Relaxed structures: I-42d CuInS2(110) on P4mm BaTiO3(110)

1 cell of CuInS2(110) on 2 of BaTiO3(110), with [1-11] along [1-11]; the film is strained by +3.9% and +1.3% in the plane and −2.0% along its normal. The learned potential PET-MAD placed the film on the substrate, for up to three pairs of terminations. DFT then relaxed up to 6 Å on each side of the interface, with the rest of the substrate held and the rest of the film rigid, and the same atoms of each slab alone.

The interface (14 Ba, 12 Cu, 12 In, 42 O, 24 S and 14 Ti atoms), relaxed in r2SCAN+rVV10:
118
Lattice="4.0379 5.6231 0 -4.0379 5.6231 0 0 0 56" pbc="T T F"
O -2.065 7.019 7.277
O 1.973 7.019 7.277
Ba -0.002 5.618 8.298
Ba -0.002 11.241 8.298
O -0.074 2.929 8.46
Ti -1.979 8.215 8.541
Ti 2.059 8.215 8.541
O -0.074 8.552 8.46
O -2.082 4.353 9.784
O 1.956 4.353 9.784
O -2.053 7.079 9.947
O 1.985 7.079 9.947
Ba 0.016 2.79 11.297
Ti -1.935 5.542 11.254
Ti 2.103 5.542 11.254
O -0.091 5.612 11.251
O 3.947 5.612 11.251
Ba 0.016 8.413 11.297
O -2.063 4.217 12.679
O 1.974 4.217 12.679
O -2.064 7.029 12.679
O 1.974 7.029 12.679
Ti -1.951 2.812 14.085
O -0.085 2.812 14.085
Ba -4.025 5.623 14.085
Ba 0.013 5.623 14.085
Ti -1.951 8.435 14.085
O -0.085 8.435 14.085
O -2.063 4.217 15.491
O 1.974 4.217 15.491
O -2.064 7.029 15.491
O 1.974 7.029 15.491
Ba 0.013 2.812 16.897
Ti -1.951 5.623 16.897
O -0.085 5.623 16.897
Ti 2.087 5.623 16.897
O 3.953 5.623 16.897
Ba 0.013 8.435 16.897
O -2.063 4.217 18.302
O 1.974 4.217 18.302
O -2.064 7.029 18.302
O 1.974 7.029 18.302
Ti -1.951 2.812 19.708
O -0.085 2.812 19.708
Ba -4.025 5.623 19.708
Ba 0.013 5.623 19.708
Ti -1.951 8.435 19.708
O -0.085 8.435 19.708
O -2.067 4.248 21.147
O 1.98 4.247 21.13
O -2.072 7.066 21.103
O 1.97 7.074 21.092
Ba 0.017 2.816 22.486
Ti -1.949 5.595 22.53
Ti 2.114 5.58 22.533
O -0.106 5.654 22.533
O 3.952 5.663 22.541
Ba 0.001 8.453 22.509
O -2.05 7.118 23.882
O 1.962 7.112 23.862
O 1.957 4.348 23.953
O -2.079 4.35 24.007
Ti 2.056 8.337 25.207
O -0.061 2.809 25.307
Ti -2 8.321 25.274
O -0.083 8.69 25.302
Ba 0.008 5.543 25.389
Ba -0.007 0.095 25.646
O 1.648 7.209 26.544
O -1.774 7.111 26.578
S 2.019 4.253 27.641
In -0.029 8.245 27.631
S -1.97 4.188 27.696
Cu 0.08 3.257 28.169
S -0.191 1.413 29.437
Cu 1.961 5.637 29.49
In -2.083 5.786 29.578
S 0.088 6.979 29.738
S 2.078 4.224 31.343
In -0.075 2.925 31.455
Cu -0.058 8.535 31.462
S -2.203 4.248 31.557
S -0.17 7.051 33.246
In 1.959 5.716 33.35
Cu -2.078 5.703 33.351
S 0.051 1.425 33.456
S -1.967 4.236 35.15
Cu -0.059 2.89 35.254
In -0.059 8.528 35.256
S 1.849 4.24 35.359
S -0.17 1.428 37.055
In -2.079 5.716 37.158
Cu 1.96 5.702 37.159
S 0.051 7.048 37.265
S 2.071 4.236 38.959
In -0.059 2.905 39.064
Cu -0.059 8.513 39.063
S -2.189 4.24 39.168
S -0.17 7.051 40.864
Cu -2.078 5.703 40.968
In 1.959 5.716 40.967
S 0.051 1.425 41.073
S -1.967 4.236 42.767
Cu -0.059 2.89 42.871
In -0.059 8.528 42.873
S 1.849 4.24 42.976
S -0.163 1.427 44.659
In -2.094 5.695 44.789
Cu 1.977 5.707 44.812
S 0.043 7.026 44.868
S 2.144 4.169 46.561
In -0.005 2.932 46.67
S -2.198 4.164 46.767
Cu -0.032 8.309 46.812
Cu -2.054 6.046 48.006
In 1.832 6.136 48.022
S 0.016 1.412 48.617
S -0.232 7.099 48.733

The strained slab of I-42d CuInS2(110) alone (12 Cu, 12 In and 24 S atoms), relaxed in r2SCAN+rVV10:
48
Lattice="4.0379 5.6231 0 -4.0379 5.6231 0 0 0 34.56" pbc="T T F"
S 1.753 4.301 6.668
S -2.01 4.244 6.76
In -0.2 8.974 7.35
Cu -0.063 3.243 7.365
S -0.183 1.376 8.626
Cu 2.001 5.548 8.558
In -2.033 5.76 8.715
S 0.115 7.008 8.818
S 2.054 4.236 10.516
In -0.086 2.91 10.612
Cu -0.058 8.521 10.582
S -2.2 4.262 10.728
S -0.187 7.069 12.416
Cu -2.096 5.72 12.52
In 1.942 5.733 12.519
S 0.034 1.442 12.625
S -1.984 4.254 14.319
Cu -0.076 2.908 14.424
In -0.077 8.546 14.425
S 1.832 4.257 14.529
S -0.187 1.445 16.224
In -2.096 5.733 16.328
Cu 1.942 5.72 16.329
S 0.034 7.066 16.434
S 2.053 4.254 18.128
In -0.077 2.923 18.234
Cu -0.076 8.531 18.232
S -2.206 4.257 18.337
S -0.187 7.069 20.033
Cu -2.096 5.72 20.137
In 1.942 5.733 20.136
S 0.034 1.442 20.243
S -1.984 4.254 21.936
Cu -0.076 2.908 22.041
In -0.077 8.546 22.042
S 1.832 4.257 22.146
S -0.181 1.445 23.829
In -2.111 5.713 23.958
Cu 1.959 5.724 23.982
S 0.025 7.044 24.037
S 2.126 4.186 25.73
In -0.023 2.95 25.839
S -2.216 4.182 25.937
Cu -0.05 8.327 25.981
Cu -2.072 6.064 27.176
In 1.815 6.154 27.191
S -0.002 1.429 27.786
S -0.25 7.116 27.902
